Relaxed structures: CdIn2SnAs3P

The Cd and In atoms of CdIn2SnAs3P were arranged in different patterns on the sites that they share. All patterns used one cell of 16 atoms with 6 of these sites, and the atoms and the lattice relaxed.

CdIn2SnAs3P (Cm), Cm order with 67% unlike pairs, relaxed in r2SCAN (VASP):
{"group": "Cm", "cell": {"a": 8.598, "b": 8.589, "c": 7.371, "beta": 125.49}, "sites": [["As", "2a", 0.1292, 0, 0.7522], ["As", "4b", 0.1263, 0.2511, 0.249], ["Cd", "2a", 0.4874, 0.5, 0.9918], ["In", "4b", 0.0037, 0.2551, 0.5044], ["P", "2a", 0.1196, 0.5, 0.7506], ["Sn", "2a", 0.0037, 0.5, 0.9986]]}

CdIn2SnAs3P (Cm), Cm order with 67% unlike pairs, relaxed in PBEsol (VASP):
{"group": "Cm", "cell": {"a": 8.567, "b": 8.557, "c": 7.341, "beta": 125.48}, "sites": [["As", "2a", 0.1279, 0, 0.7527], ["As", "4b", 0.1263, 0.2492, 0.2486], ["Cd", "2a", 0.4864, 0.5, 0.9911], ["In", "4b", 0.004, 0.2554, 0.5046], ["P", "2a", 0.1211, 0.5, 0.7509], ["Sn", "2a", 0.0039, 0.5, 0.9988]]}

CdIn2SnAs3P (Cm), Cm order with 50% unlike pairs, relaxed in r2SCAN (VASP):
{"group": "Cm", "cell": {"a": 12.145, "b": 8.558, "c": 8.546, "beta": 90.09}, "sites": [["As", "2a", 0.1267, 0, 0.2551], ["As", "2a", 0.1273, 0.5, 0.7505], ["As", "4b", 0.3748, 0.2528, 0.4971], ["As", "4b", 0.375, 0.2492, 0.0036], ["Cd", "4b", 0.242, 0.2593, 0.2501], ["In", "2a", 0.001, 0.5, 0.4913], ["In", "2a", 0.004, 0, 0.9993], ["In", "4b", 0.2534, 0.2446, 0.7503], ["P", "2a", 0.12, 0.5, 0.2448], ["P", "2a", 0.1274, 0, 0.7487], ["Sn", "2a", 0.0006, 0.5, 0.0042], ["Sn", "2a", 0.0027, 0, 0.5039]]}

CdIn2SnAs3P (Cm), Cm order with 50% unlike pairs, relaxed in PBEsol (VASP):
{"group": "Cm", "cell": {"a": 12.077, "b": 8.531, "c": 8.516, "beta": 90.09}, "sites": [["As", "2a", 0.1277, 0.5, 0.75], ["As", "2a", 0.1281, 0, 0.2545], ["As", "4b", 0.374, 0.2522, 0.4956], ["As", "4b", 0.3743, 0.2499, 0.0051], ["Cd", "4b", 0.2414, 0.2597, 0.2501], ["In", "2a", 0.0012, 0.5, 0.4914], ["In", "2a", 0.0043, 0, 0.9989], ["In", "4b", 0.2537, 0.2442, 0.7503], ["P", "2a", 0.1211, 0.5, 0.2454], ["P", "2a", 0.1276, 0, 0.7492], ["Sn", "2a", 0.0006, 0.5, 0.0043], ["Sn", "2a", 0.0027, 0, 0.5039]]}

CdIn2SnAs3P (P1), relaxed in PBEsol (VASP):
16
Lattice="-3.0265 -3.0109 -5.9972 -3.0218 -3.0296 6.0043 -6.0502 6.0424 -0.0119" pbc="T T T"
In -9.068 0.025 -2.927
Cd -6.099 2.985 -2.94
As -4.5 -1.511 -1.518
P -7.591 1.538 -1.476
In -6.109 0.019 -0.023
Sn -9.067 2.964 0.046
As -7.595 -1.513 1.521
As -10.578 1.463 1.516
As -4.51 1.54 1.481
As -7.518 4.54 1.47
In -5.979 -2.98 2.961
In -3.055 -0.068 3.011
P -4.557 -1.508 4.486
As -7.571 1.482 4.493
Cd -3.036 -2.954 5.933
Sn -5.996 0 5.92

CdIn2SnAs3P (Cc), relaxed in PBEsol (VASP):
{"group": "Cc", "cell": {"a": 12.07, "b": 8.536, "c": 8.513, "beta": 90.09}, "sites": [["As", "4a", 0.1214, 0.0007, 0.0001], ["As", "4a", 0.127, 0.499, 0.0004], ["As", "4a", 0.3782, 0.2567, 0.7526], ["Cd", "4a", 0.0002, 0.012, 0.7499], ["In", "4a", 0.253, 0.2414, 0.4956], ["In", "4a", 0.4945, 0.0044, 0.2501], ["P", "4a", 0.3745, 0.2507, 0.2472], ["Sn", "4a", 0.2512, 0.2413, 0.0041]]}
